Relaxed structures: Pnnm FeP2(101) on Pm-3m SrTiO3(100)

1 cell of FeP2(101) on 2 of SrTiO3(100), with [010] along [011]; the film is strained by −1.7% and −1.8% in the plane and +0.8% along its normal. The learned potential PET-MAD placed the film on the substrate, for up to three pairs of terminations. DFT then relaxed up to 6 Å on each side of the interface, with the rest of the substrate held and the rest of the film rigid, and the same atoms of each slab alone.

The interface (20 Fe, 30 O, 40 P, 10 Sr and 10 Ti atoms), relaxed in r2SCAN+rVV10:
110
Lattice="3.902 3.902 0 -3.902 3.902 0 0 0 56" pbc="T T F"
O 1.948 1.948 7.272
O 1.948 5.85 7.272
Sr -3.898 3.904 7.481
Sr 0.004 3.904 7.481
O -0.001 1.949 9.218
Ti -1.95 1.952 9.173
Ti 1.952 1.952 9.173
O -1.952 3.9 9.217
O 1.95 3.9 9.217
O -0.001 5.851 9.218
O 1.95 1.949 11.184
Sr -3.9 3.903 11.226
Sr 0.002 3.903 11.226
O 1.95 5.851 11.184
Ti -1.951 1.951 13.119
O 0 1.951 13.119
Ti 1.951 1.951 13.119
O -1.951 3.902 13.119
O 1.951 3.902 13.119
O 0 5.853 13.119
Sr 0 0 15.07
O -1.951 1.951 15.07
O 1.951 1.951 15.07
Sr 0 3.902 15.07
Ti -1.951 1.951 17.021
O 0 1.951 17.021
Ti 1.951 1.951 17.021
O -1.951 3.902 17.021
O 1.951 3.902 17.021
O 0 5.853 17.021
Sr 0 0 18.972
O -1.951 1.951 18.972
O 1.951 1.951 18.972
Sr 0 3.902 18.972
O 1.918 3.906 20.845
O 0.005 1.918 20.933
Ti 1.947 1.963 20.928
Ti 1.938 5.843 20.912
O 0.007 5.898 20.9
O -1.907 3.905 20.988
Sr 0.01 3.903 22.847
Sr 3.866 3.913 22.798
O 1.998 2.096 22.875
O 1.932 5.703 22.868
O -2.086 3.9 24.486
O 0.06 2.182 24.742
Ti -1.963 2.049 24.794
Ti -1.946 5.721 24.828
O 2.353 3.881 24.922
O 0.048 5.612 24.894
P 2.94 3.966 26.493
Fe 0.031 2.007 26.681
Fe -0.036 5.927 26.968
P -1.926 2.932 27.086
P 0.882 3.977 27.339
P -2.028 5.055 27.419
P -1.181 2.051 28.956
P -0.141 6.942 28.974
Fe 0.795 1.102 29.408
Fe 0.779 4.966 29.363
P 1.708 3.033 29.8
P -1.167 4.082 29.823
P -0.246 1.1 31.372
P 0.784 6.026 31.358
Fe -2.197 4.08 31.775
Fe 1.705 4.079 31.775
P -0.246 3.152 32.187
P -1.267 6.028 32.188
P -3.239 4.097 33.752
P 1.684 5.123 33.751
Fe -1.288 3.171 34.167
Fe 2.614 3.17 34.167
P 0.663 2.243 34.579
P -0.358 5.119 34.581
P -2.33 3.188 36.144
P 2.593 4.214 36.143
Fe -0.379 2.262 36.559
Fe -0.379 6.163 36.559
P 0.551 4.21 36.973
P -2.33 5.235 36.971
P -1.421 2.279 38.537
P -0.4 7.206 38.535
Fe 0.53 1.353 38.952
Fe 0.53 5.253 38.952
P 1.461 3.3 39.365
P -1.421 4.326 39.364
P -0.512 1.37 40.929
P 0.509 6.297 40.928
Fe -2.462 4.346 41.344
Fe 1.439 4.344 41.344
P 2.37 2.391 41.757
P -0.512 3.417 41.756
P 0.397 0.461 43.321
P 1.418 5.388 43.32
Fe -1.553 3.436 43.736
Fe 2.348 3.435 43.736
P 0.398 2.508 44.149
P -0.623 5.384 44.15
P -2.581 3.427 45.708
P 2.361 4.465 45.709
Fe -0.643 2.52 46.096
Fe -0.631 6.427 46.095
P 1.317 1.581 46.521
P 0.308 4.468 46.524
P -1.626 2.461 48.277
P 3.331 3.514 48.275
Fe 0.364 1.592 48.423
Fe 0.299 5.428 48.426
P 1.192 3.527 48.792
P -1.638 4.605 48.793

The strained slab of Pnnm FeP2(101) alone (20 Fe and 40 P atoms), relaxed in r2SCAN+rVV10:
60
Lattice="3.902 3.902 0 -3.902 3.902 0 0 0 35.84" pbc="T T F"
P -2.093 2.952 6.854
P 2.887 4.029 6.856
Fe -0.189 2.06 7.223
Fe -0.123 6.028 7.224
P 0.761 4.038 7.472
P -2.102 5.078 7.471
P -1.162 2.069 9.153
P -0.133 7 9.153
Fe 0.807 1.143 9.553
Fe 0.794 5.031 9.552
P 1.718 3.091 9.969
P -1.155 4.12 9.968
P -0.242 1.156 11.524
P 0.779 6.079 11.523
Fe -2.196 4.131 11.941
Fe 1.706 4.13 11.941
P -0.245 3.203 12.353
P -1.266 6.079 12.354
P -3.238 4.149 13.918
P 1.685 5.174 13.917
Fe -1.286 3.222 14.333
Fe 2.615 3.221 14.333
P 0.664 2.294 14.745
P -0.356 5.17 14.747
P -2.329 3.24 16.31
P 2.594 4.265 16.309
Fe -0.377 2.313 16.726
Fe -0.378 6.214 16.726
P 0.553 4.261 17.139
P -2.329 5.287 17.138
P -1.419 2.33 18.703
P -0.399 7.258 18.702
Fe 0.532 1.404 19.118
Fe 0.531 5.305 19.118
P 1.462 3.352 19.531
P -1.419 4.378 19.53
P -0.51 1.421 21.095
P 0.51 6.349 21.094
Fe -2.461 4.397 21.51
Fe 1.44 4.396 21.51
P 2.371 2.443 21.924
P -0.51 3.468 21.922
P 0.399 0.512 23.488
P 1.42 5.439 23.486
Fe -1.552 3.488 23.903
Fe 2.35 3.486 23.903
P 0.399 2.559 24.315
P -0.622 5.436 24.316
P -2.58 3.478 25.875
P 2.362 4.516 25.875
Fe -0.642 2.571 26.262
Fe -0.63 6.479 26.261
P 1.319 1.632 26.687
P 0.31 4.519 26.69
P -1.625 2.513 28.443
P 3.332 3.565 28.441
Fe 0.365 1.643 28.59
Fe 0.3 5.479 28.592
P 1.193 3.578 28.958
P -1.636 4.656 28.959

The interface (20 Fe, 30 O, 40 P, 10 Sr and 10 Ti atoms), relaxed in r2SCAN+rVV10:
110
Lattice="3.902 3.902 0 -3.902 3.902 0 0 0 56" pbc="T T F"
O 0.046 1.98 6.991
O -1.913 3.937 6.984
O 1.989 3.937 6.984
O 0.046 5.881 6.991
Ti 1.89 1.905 7.078
Ti 1.89 5.806 7.078
Sr -0.035 3.886 8.819
Sr 3.867 3.886 8.819
O -1.932 1.957 8.919
O -1.932 5.859 8.919
Ti 1.908 1.948 10.887
O 0.022 1.952 10.869
O -1.923 3.902 10.87
O 1.979 3.902 10.87
Ti 1.908 5.85 10.887
O 0.022 5.854 10.869
Sr 0 0 12.809
O -1.951 1.951 12.809
O 1.951 1.951 12.809
Sr 0 3.902 12.809
Ti -1.951 1.951 14.759
O 0 1.951 14.759
Ti 1.951 1.951 14.759
O -1.951 3.902 14.759
O 1.951 3.902 14.759
O 0 5.853 14.759
Sr 0 0 16.71
O -1.951 1.951 16.71
O 1.951 1.951 16.71
Sr 0 3.902 16.71
Ti -1.951 1.951 18.661
O 0 1.951 18.661
Ti 1.951 1.951 18.661
O -1.951 3.902 18.661
O 1.951 3.902 18.661
O 0 5.853 18.661
O -1.954 1.983 20.633
Sr -3.898 3.898 20.58
Sr 0.01 3.903 20.594
O -1.938 5.851 20.606
Ti -1.93 1.945 22.477
O -0.019 1.962 22.589
O -1.941 3.88 22.646
O 1.977 3.948 22.561
O 0.048 5.847 22.626
Ti -1.942 5.841 22.659
O 1.939 2.062 24.443
Sr -0.007 7.766 24.382
Sr 0.04 3.905 24.479
O -1.907 1.934 24.886
P -1.626 1.95 26.556
P -2.602 4.806 27.066
Fe 3.227 3.992 27.333
Fe -0.767 3.853 27.424
P 1.254 3.047 27.542
P 0.18 5.877 27.508
P -0.618 0.996 29.263
P -1.665 3.854 29.343
Fe 0.322 2.934 29.669
Fe 0.297 6.814 29.686
P 1.227 4.892 30.081
P -1.651 5.917 30.109
P -3.62 3.98 31.645
P -0.727 2.96 31.651
Fe 1.215 2.034 32.067
Fe 1.215 5.935 32.067
P 2.145 3.982 32.48
P -0.736 5.008 32.479
P 0.173 2.051 34.044
P -2.708 3.077 34.043
Fe -1.777 5.027 34.459
Fe 2.124 5.026 34.459
P 3.055 3.073 34.873
P 0.173 4.098 34.871
P 1.082 1.142 36.436
P -1.799 2.168 36.435
Fe -0.868 4.118 36.852
Fe 3.033 4.117 36.852
P 1.082 3.189 37.264
P 0.062 6.066 37.265
P -0.89 1.258 38.828
P -1.91 4.135 38.829
Fe 0.041 3.209 39.244
Fe 0.04 7.109 39.244
P 1.991 2.28 39.656
P 0.971 5.157 39.657
P 0.019 0.349 41.22
P -1.001 3.226 41.221
Fe 0.95 2.299 41.636
Fe 0.949 6.2 41.636
P 1.88 4.247 42.05
P -1.001 5.273 42.048
P -0.092 2.317 43.613
P -2.973 3.342 43.612
Fe -2.043 5.292 44.029
Fe 1.859 5.291 44.029
P 2.789 3.338 44.442
P -0.092 4.364 44.441
P 0.831 1.381 46.001
P -2.031 2.419 46.001
Fe -1.133 4.376 46.388
Fe 2.781 4.381 46.387
P 0.828 3.437 46.813
P -0.181 6.324 46.816
P -1.061 1.468 48.567
P -2.116 4.317 48.569
Fe -0.126 3.448 48.716
Fe -0.191 7.284 48.718
P 1.774 2.559 49.085
P 0.702 5.383 49.084
